Relaxed structures: amorphous Zr53B25Nb14Al8

A learned potential made each cell by melting and quenching, and DFT then relaxed it at 0 K.

A cell of the glass, with its volume free (Al8B24Nb14Zr52), relaxed in r2SCAN:
98
Lattice="12.0331 0 0 0 12.0331 0 0 0 12.0331" pbc="T T T"
Zr 1.331 6.829 0.35
B 8.142 1.101 0.378
Zr 3.323 4.437 0.521
Zr 6.063 9.054 0.506
Zr 11.658 4.529 0.672
Zr 8.851 3.469 0.758
Al 2.723 9.231 0.847
Zr 1.364 11.815 0.943
Zr 7.492 6.332 0.954
B 8.599 11.621 0.955
B 10.689 8.984 1.405
B 5.277 5.381 1.544
Zr 6.25 11.971 1.478
Zr 6.123 3.138 1.999
Al 10.728 11.113 1.952
B 1.559 3.64 2.192
Zr 3.156 1.74 2.347
Zr 11.557 2.197 2.409
Zr 10.337 6.754 2.5
Zr 3.992 7.375 2.528
Zr 8.375 9.495 2.482
B 5.993 9.901 2.724
Nb 0.582 9.026 2.792
Zr 8.721 0.97 3.027
Zr 3.846 10.834 2.974
B 5.238 1.055 3.5
Zr 1.005 5.735 3.497
Zr 3.806 4.213 3.661
Zr 6.393 5.758 3.932
Zr 0.949 11.774 3.879
Zr 9.17 4.165 4.105
Al 1.545 2.673 4.461
B 10.698 5.944 4.613
Nb 5.779 8.669 4.593
Zr 6.711 11.418 4.611
Nb 8.766 7.395 4.731
B 0.229 9.743 4.91
Zr 10.024 10.652 5.04
Zr 6.326 2.746 5.094
Nb 3.641 6.558 5.092
Al 10.561 1.687 5.196
B 4.638 10.432 5.27
B 2.117 4.806 5.449
Zr 2.55 9.365 5.516
Zr 3.825 0.637 5.559
Nb 11.507 7.684 5.734
Zr 11.872 4.304 5.976
B 9.853 5.737 6.076
Zr 0.99 0.689 6.662
Zr 8.033 1.017 6.676
B 9.718 8.921 6.662
Al 7.55 8.976 6.684
B 9.431 7.249 6.911
Nb 7.547 5.885 6.988
Nb 1.72 6.526 7.097
Zr 2.55 3.186 7.155
Zr 4.955 7.727 7.223
B 7.095 3.432 7.311
Zr 4.917 4.758 7.312
Zr 9.459 3.574 7.416
Zr 11.973 9.927 7.377
Zr 5.276 10.741 7.528
B 2.614 11.002 7.569
B 0.051 2.797 7.862
Al 10.941 6.005 8.023
Zr 10.706 0.783 8.256
Zr 5.614 1.955 8.388
Zr 8.895 10.722 8.372
Al 2.56 8.976 8.452
B 7.106 4.282 8.79
Nb 3.183 0.856 8.857
B 1.045 1.919 8.868
Nb 9.363 8.153 8.955
Zr 0.994 4.62 9.371
Zr 3.198 6.4 9.64
Nb 6.724 9.123 9.551
Zr 6.29 6.505 9.68
Zr 0.17 7.901 9.691
B 10.95 10.308 9.743
Zr 1.108 11.501 9.74
Zr 8.256 2.256 9.897
Al 3.697 3.532 9.853
Zr 11.042 3.031 10.161
Zr 8.988 5.344 10.195
Zr 6.831 11.773 10.498
Zr 4.038 10.358 10.571
B 11.485 5.817 10.731
B 2.272 8.57 10.794
B 8.093 7.672 10.951
Nb 6.13 4.129 11.147
Zr 1.425 2.19 11.531
Zr 9.169 9.825 11.485
Zr 10.454 0.534 11.563
Zr 4.436 1.456 11.6
Nb 4.347 7.194 11.841
Nb 0.185 9.706 11.908
B 6.838 2.065 11.957
Nb 10.201 7.268 11.995

A cell of the glass, with its volume free (Al8B26Nb14Zr54), relaxed in r2SCAN:
102
Lattice="12.1607 0 0 0 12.1607 0 0 0 12.1607" pbc="T T T"
B 4.233 8.867 0.077
Zr 0.14 11.463 0.309
B 2.274 1.202 0.359
Nb 5.211 6.81 0.471
B 6.302 11.504 0.476
B 7.506 0.592 0.573
Zr 8.032 5.756 0.613
B 10.428 7.024 0.664
Zr 0.453 2.78 0.785
Nb 5.107 3.995 1.116
Zr 2.727 5.063 1.133
Al 0.11 5.831 1.125
Zr 2.136 8.163 1.05
Zr 9.926 9.369 1.197
B 2.97 2.481 1.257
Nb 7.55 2.654 1.453
Zr 5.098 1.117 1.561
Nb 10.034 0.655 1.677
B 11.727 7.832 1.688
B 2.173 10.418 1.657
Nb 10.021 3.436 2.02
Zr 4.69 9.882 2.182
Zr 7.635 11.214 2.505
Zr 7.368 7.898 2.584
Zr 2.349 0.293 2.711
Zr 10.122 6.382 2.969
B 2.471 9.467 3.03
Zr 0.17 9.956 3.057
Al 0.279 4.387 3.243
Zr 4.44 6.319 3.214
Zr 7.234 4.592 3.39
Zr 3.002 3.29 3.487
Zr 1.337 7.158 3.84
B 3.563 8.421 3.793
Al 8.635 1.697 3.913
Nb 0.049 1.723 4.182
Al 4.917 11.772 4.246
B 6.424 6.584 4.321
Nb 10.604 11.671 4.439
Zr 9.605 8.995 4.497
B 1.048 11.918 4.726
Zr 5.51 2.333 4.844
Zr 10.346 3.813 5.068
Zr 5.848 8.729 5.158
B 3.571 7.644 5.303
Zr 2.727 10.07 5.279
Zr 7.632 11.548 5.504
Zr 8.324 6.295 5.577
Zr 1.527 4.508 5.739
Zr 2.779 1.224 5.847
Nb 11.453 6.51 5.83
Al 0.012 9.203 5.893
Zr 5.174 5.564 6.2
Nb 10.18 1.101 6.449
B 3.677 3.468 6.383
Zr 7.924 2.993 6.482
B 11.98 2.686 6.617
B 6.493 1.165 6.657
B 11.611 4.399 6.981
Zr 0.488 11.814 7.05
Al 9.883 10.6 7.079
Zr 5.146 11.476 7.091
B 10.027 5.169 7.158
Zr 2 7.152 7.18
B 6.715 7.187 7.353
Nb 4.61 8.265 7.603
Zr 9.495 7.682 7.667
B 11.931 1.596 8.016
Zr 5.283 2.664 8.039
Zr 7.306 9.476 8.227
Zr 2.49 9.978 8.232
Zr 1.64 3.182 8.256
Zr 8 0.432 8.47
Zr 10.299 3.118 8.586
Zr 8.037 5.15 8.596
Nb 11.613 9.035 8.614
Nb 3.773 5.076 8.769
Zr 11.798 5.96 8.802
Al 3.408 0.484 9.043
B 7.723 2.747 9.129
B 9.547 9.885 9.323
B 1.184 7.891 9.444
Zr 10.77 12.019 9.484
Al 4.969 10.232 9.652
Zr 6.105 6.756 9.77
Zr 0.937 1.273 10.304
Zr 3.366 7.761 10.333
Nb 1.066 10.242 10.31
B 11.963 3.51 10.446
Zr 6.071 0.714 10.649
Zr 9.164 7.875 10.687
B 10.773 9.808 10.721
Zr 6.401 3.877 10.818
Zr 1.553 5.189 10.758
Zr 3.514 2.751 11.01
B 4.194 5.281 11.07
Zr 9.153 2.008 11.293
Zr 10.39 4.992 11.392
Nb 12.012 7.853 11.365
Zr 8.637 11.108 11.372
Zr 6.486 9.23 11.83
Zr 3.441 11.207 11.843

A cell of the glass, with its volume free (Al8B24Nb14Zr52), relaxed in r2SCAN:
98
Lattice="12.0419 0 0 0 12.0419 0 0 0 12.0419" pbc="T T T"
Al 2.3 10.01 0.04
B 5.812 3.359 0.317
Zr 9.712 9.063 0.253
Zr 11.125 1.574 0.432
Zr 4.277 8.054 0.474
Nb 8.497 0.096 0.641
Al 4.284 1.669 0.653
Zr 5.028 11.115 0.93
Zr 8.502 3.507 1.176
Zr 11.171 5.225 1.337
Zr 7.035 8.996 1.585
Zr 1.85 0.288 1.673
B 6.201 4.191 1.725
Zr 11.913 10.23 1.765
Al 8.376 6.295 1.931
Zr 3.855 4.052 2.12
B 9.219 1.454 2.373
Zr 0.859 3.131 2.534
Zr 1.734 6.744 2.494
Zr 6.449 1.797 2.551
B 10.414 2.807 2.726
Zr 3.037 9.656 2.86
Zr 4.984 6.827 2.985
Zr 10.747 7.659 3.02
B 6.052 11.437 3.106
Zr 8.476 11.09 3.404
Zr 11.172 0.63 3.606
Zr 3.873 0.567 3.842
B 0.856 8.727 3.794
Zr 6.715 4.652 3.989
B 11.28 2.892 4.301
Zr 9.766 4.831 4.27
B 3.347 5.716 4.436
Nb 8.766 2.223 4.523
Zr 7.896 7.589 4.453
Zr 5.727 9.518 4.468
Zr 1.339 10.997 4.687
Zr 0.89 4.977 4.84
B 0.313 7.605 5.015
Zr 4.099 3.444 5.064
Nb 2.686 7.815 5.118
Zr 10.812 9.776 5.128
Nb 1.532 2.082 5.252
Zr 6.406 0.301 5.41
B 6.541 2.711 5.526
B 7.846 3.844 5.919
Nb 5.316 6.807 5.98
Al 9.218 0.101 6.055
B 7.843 5.59 6.058
Zr 10.279 6.938 6.229
B 0.764 6.717 6.516
Zr 3.763 10.426 6.451
Zr 11.028 2.202 6.627
Zr 8.166 9.641 6.681
Nb 3.01 5.611 6.931
Zr 0.994 9.101 7.189
Zr 5.948 4.345 7.338
Zr 1.389 0.17 7.534
Nb 4.746 1.509 7.478
Nb 7.718 2.036 7.488
B 3.485 8.013 7.453
Nb 9.221 4.338 7.639
Nb 2.661 2.87 7.816
Zr 0.34 4.591 7.822
Al 10.774 10.961 7.769
B 11.853 6.957 7.924
Al 5.666 8.728 7.853
Zr 7.646 6.739 8.334
Zr 6.447 11.335 8.557
B 7.744 9.039 8.893
Nb 1.719 7.034 9.026
Zr 10.359 8.401 8.958
B 2.554 4.96 9.219
Zr 4.587 6.586 9.399
Zr 9.728 0.942 9.5
B 11.52 6.331 9.516
Zr 3.529 9.663 9.488
Al 0.514 1.849 9.689
Zr 7.487 3.85 10.047
Nb 10.263 3.541 10.224
Nb 8.792 10.563 10.153
Zr 3.226 0.489 10.269
Zr 4.22 3.454 10.269
B 8.39 8.231 10.276
Zr 0.136 10.806 10.4
Nb 6.246 8.88 10.648
B 5.237 11.098 10.589
Zr 0.607 4.582 10.777
Zr 6.462 1.269 10.936
B 2.677 7.937 10.865
Zr 9.413 6.166 11.067
B 6.797 10.985 11.307
B 8.826 2.072 11.375
Zr 0.341 7.741 11.6
B 10.344 11.42 11.728
Zr 2.836 5.668 11.763
Al 1.996 2.549 11.988
Zr 6.224 5.857 12.002

A cell of the glass, with its volume free (Al8B26Nb14Zr54), relaxed in r2SCAN:
102
Lattice="12.1531 0 0 0 12.1531 0 0 0 12.1531" pbc="T T T"
B 5.567 8.823 0.1
Zr 0.855 1.996 0.231
Zr 5.895 1.606 0.267
Zr 8.187 11.837 0.329
Al 3.555 3.746 0.502
Nb 5.413 11.013 0.549
Zr 0.004 11.095 0.513
Zr 8.617 3.034 0.6
Al 0.968 4.945 0.734
Zr 6.903 5.616 0.83
Nb 3.29 8.614 0.839
Nb 10.195 5.545 0.878
B 5.468 7.37 0.882
Nb 7.879 8.887 1.018
Zr 0.264 7.942 1.087
Al 10.421 1.002 1.547
Al 3.359 1.086 1.629
Zr 3.613 6.173 2.066
Zr 5.615 3.158 2.475
B 7.433 10.729 2.591
Zr 11.083 3.494 2.709
Zr 2.547 10.368 2.71
Zr 5.655 8.932 2.75
Zr 0.649 0.515 2.86
B 1.905 7.895 2.891
Zr 9.624 7.283 2.979
Zr 2.126 3.292 3.07
Al 8.138 4.545 3.1
Zr 9.94 10.726 3.064
Zr 7.998 1.344 3.298
Zr 0.289 6.036 3.346
B 3.497 8.188 3.358
B 8.063 9.2 3.385
Zr 5.269 12.031 3.412
B 4.659 7.347 4.326
Zr 12.144 8.947 4.251
Zr 4.899 5.009 4.632
B 6.892 3.292 4.778
Zr 7.294 7.152 4.774
B 9.099 8.916 4.822
B 9.066 0.074 4.944
Nb 10.937 1.299 4.941
B 12.109 11.325 4.921
B 2.388 4.574 4.974
Nb 7.386 10.654 5.043
Zr 2.398 0.017 5.088
Zr 4.55 2.342 5.194
Zr 2.383 6.972 5.163
Zr 4.074 9.527 5.419
Zr 9.181 3.953 5.559
Nb 0.067 4.572 5.558
Nb 1.333 2.512 5.966
Zr 10.341 6.968 6.214
Zr 10.228 10.653 6.305
Zr 7.626 1.228 6.572
B 5.971 9.906 6.729
Nb 4.951 12.038 6.661
Al 0.302 0.135 7.003
B 3.057 1.486 6.954
Zr 5.261 7.056 6.969
Zr 1.279 9.638 6.973
B 7.971 6.299 7.129
Zr 6.43 4.274 7.158
Zr 3.007 4.698 7.26
Zr 7.962 8.762 7.437
B 2.95 7.871 7.459
B 6.876 10.974 7.691
Zr 10.456 1.866 7.824
Zr 0.866 6.81 7.927
Zr 0.001 4.29 8.293
B 9.126 6.941 8.349
Zr 4.46 2.532 8.446
Zr 2.883 11.799 8.534
Zr 9.092 4.649 8.628
Zr 4.577 9.364 8.577
B 3.431 6.775 8.725
B 10.714 6.452 8.781
Zr 10.857 8.829 8.829
B 4.661 5.489 8.977
Zr 9.013 11.494 8.975
Zr 1.207 1.888 9.17
Nb 6.886 6.386 9.427
Nb 0.211 11.266 9.533
Zr 6.001 0.291 9.594
Zr 8.144 2.198 9.814
Zr 1.907 8.567 10.132
Nb 2.459 5.086 10.26
Zr 6.928 9.56 10.38
B 4.688 10.834 10.404
Zr 5.788 4.021 10.673
Nb 12.112 6.39 10.687
Al 10.603 0.896 10.879
Al 3.427 1.872 10.9
Zr 10.896 3.883 10.936
Nb 4.493 6.992 10.941
Zr 9.159 7.061 10.887
B 8.282 4.726 10.992
B 4.338 9.38 11.088
B 6.678 7.552 11.632
Zr 10.211 9.797 11.563
Zr 2.713 11.284 11.6
B 2.168 6.769 11.879

A cell of the glass, with its volume free (Al8B24Nb14Zr52), relaxed in r2SCAN:
98
Lattice="12.0523 0 0 0 12.0523 0 0 0 12.0523" pbc="T T T"
Nb 9.315 2.918 0.039
Zr 7.287 0.872 0.077
Zr 1.145 8.819 0.088
Zr 4.133 0.226 0.233
Zr 0.163 3.101 0.364
B 1.629 1.089 0.695
Zr 5 5.63 0.694
Zr 10.259 8.839 0.747
Nb 6.722 10.146 0.721
Zr 10.621 0.03 0.994
B 10.39 4.409 1.115
Zr 7.149 7.398 1.474
Al 5.507 2.81 1.562
Zr 4.146 9.223 1.605
Zr 2.802 2.994 1.656
B 7.665 3.036 1.71
Zr 2.419 6.49 1.828
Nb 11.533 5.994 1.983
B 0.412 7.985 2.112
Nb 2.301 11.321 2.157
Nb 8.604 5.003 2.455
B 1.842 8.811 2.469
Al 8.558 1.321 2.567
Nb 8.541 10.652 2.559
Zr 5.838 0.241 2.848
Nb 0.68 1.271 2.83
B 4.867 7.192 2.872
Zr 11.857 9.988 3.118
Zr 10.563 3.158 3.262
Zr 9.488 7.628 3.552
Nb 1.201 4.384 3.774
Zr 4.143 4.938 3.801
Zr 6.332 9.118 3.829
Zr 6.793 3.262 4.115
Nb 10.545 12.04 4.058
B 10.906 5.6 4.183
Zr 3.275 1.886 4.286
Zr 3.339 8.482 4.464
Zr 0.569 7.344 4.562
Nb 4.225 11.056 4.555
B 6.853 11.223 4.731
Al 1.454 11.606 4.89
Zr 6.525 6.457 4.982
Zr 8.342 0.944 5.378
B 10.463 6.664 5.542
Zr 8.864 9.733 5.544
Zr 12.004 1.881 5.715
Zr 9.067 4.636 5.739
B 2.353 3.732 5.788
B 8.797 7.146 5.895
Al 2.631 5.913 6.04
Zr 5.422 1.235 6.171
Zr 0.034 4.802 6.364
B 10.386 12.014 6.371
Zr 11.687 9.882 6.557
B 7.414 2.827 6.664
Zr 5.166 4.175 6.776
Zr 6.05 10.471 6.81
B 7.919 6.292 7.041
Zr 2.745 10.339 7.124
Zr 2.484 1.688 7.273
Nb 9.724 2.233 7.516
B 6.325 6.172 7.556
Zr 4.337 7.563 7.689
Al 9.001 11.341 7.892
B 10.375 4.516 8.017
Zr 10.217 6.967 7.96
Nb 11.869 0.136 8.201
Zr 1.183 7.732 8.249
Zr 7.396 8.244 8.206
B 4.278 2.661 8.625
Zr 2.308 4.561 8.586
B 11.908 5.311 8.656
B 5.118 9.639 8.801
B 0.978 10.291 8.826
Zr 6.988 1.908 8.896
Zr 8.124 4.708 8.858
B 2.013 11.742 8.933
Zr 4.489 0.202 9.121
Zr 11.71 2.938 9.259
B 10.457 5.153 9.596
Zr 5.207 5.368 9.616
Zr 10.697 9.685 9.763
Zr 7.081 10.835 9.894
Zr 3.072 9.85 10.111
Zr 9.752 0.639 10.259
Zr 2.299 1.888 10.387
Al 2.932 6.951 10.541
Nb 4.876 2.8 10.924
Zr 0.207 6.05 10.894
Zr 5.438 8.311 10.905
Al 8.214 8.509 10.945
B 6.953 6.41 11.1
Zr 0.728 11.602 11.105
Al 2.689 4.582 11.456
Zr 9.379 6.009 11.574
Nb 7.084 4.105 11.737
B 8.794 10.77 11.839

A cell of the glass, with its volume free (Al8B26Nb14Zr54), relaxed in r2SCAN:
102
Lattice="12.1534 0 0 0 12.1534 0 0 0 12.1534" pbc="T T T"
Zr 10.216 4.048 0.113
Zr 3.338 0.733 0.354
Zr 8.704 1.138 0.552
Zr 7.165 5.932 0.563
Zr 0.639 1.963 0.818
Zr 11.02 7.03 0.958
Zr 1.616 5.312 1.106
B 0.941 11.566 1.138
Al 6.015 1.482 1.223
B 0.937 8.12 1.207
Zr 8.885 10.178 1.231
B 8.541 7.829 1.358
Zr 4.649 3.928 1.541
Zr 4.322 7.04 1.461
Zr 2.722 9.696 1.507
Nb 5.258 10.968 1.636
B 10.591 2.335 1.859
Zr 7.8 3.559 2.017
Nb 10.867 12.138 2.184
B 9.684 8.356 2.583
Nb 11.911 9.632 2.64
Zr 6.854 8.65 2.927
Al 4.358 1.075 3.049
Zr 2.066 3.022 2.979
Zr 11.524 4.465 3.042
B 3.356 5.28 3.031
Zr 8.879 6.079 3.025
B 11.762 1.928 3.147
Nb 1.579 7.202 3.149
Zr 1.636 0.012 3.308
Zr 7.249 12.09 3.394
Al 4.074 8.259 3.889
Zr 9.45 2.322 4.03
B 4.02 4.042 4.09
Zr 5.742 5.746 4.139
Zr 6.287 2.792 4.378
Zr 9.358 10.212 4.359
Zr 4.438 10.882 4.566
B 8.067 4.425 4.717
Zr 11.066 7.468 4.677
Nb 11.493 0.09 4.892
B 9.844 4.74 4.917
Nb 3.052 2.043 5.208
Zr 2.058 5.118 5.187
Zr 1.412 9.404 5.161
Zr 12.083 2.691 5.508
B 7.247 11.075 5.616
Zr 8.345 6.501 5.967
B 6.863 4.513 6.06
Zr 6.401 8.862 6.056
Zr 5.524 0.712 6.231
B 9.062 8.735 6.258
B 1.185 7.109 6.41
Zr 8.855 0.569 6.481
Nb 4.556 4.032 6.451
Zr 3.734 7.299 6.531
B 8.357 10.268 6.73
Nb 8.891 3.724 6.824
Zr 11.394 5.439 6.901
Zr 1.926 11.941 6.893
B 11.965 7.927 6.978
B 10.213 7.676 7.121
Zr 10.856 10.124 7.165
Al 4.024 10.189 7.282
Al 11.662 0.815 7.703
Zr 2.111 2.884 7.684
Nb 6.605 2.82 7.836
Nb 6.223 5.871 7.989
B 9.565 6.366 8.056
Nb 6.521 10.995 8.182
B 8.794 11.052 8.226
Zr 1.699 8.801 8.281
Zr 8.213 8.385 8.531
Zr 2.175 5.712 8.575
B 10.134 11.933 8.781
Zr 4.545 1.107 9.089
Zr 10.876 3.189 9.052
Al 4.473 3.973 9.163
Zr 5.033 8.465 9.168
Nb 8.21 1.127 9.36
Zr 11.157 7.748 9.447
Nb 0.204 10.904 9.505
B 1.013 3.747 9.563
Zr 8.53 5.119 9.692
Zr 1.537 1.269 9.908
B 6.933 7.004 10.215
Zr 9.272 10.49 10.46
Zr 3.329 10.586 10.477
B 9.062 2.672 10.748
Al 0.103 5.36 10.698
Zr 10.905 0.851 10.93
B 0.218 3.163 10.944
Zr 4.748 6.117 10.886
Zr 6.559 3.08 11.102
Nb 2.651 3.73 11.127
Zr 6.315 11.831 11.147
Zr 1.869 7.645 11.2
Al 8.934 7.697 11.24
B 4.041 8.523 11.612
B 1.226 11.775 11.625
Zr 6.435 8.842 11.866
Zr 11.988 9.808 11.995
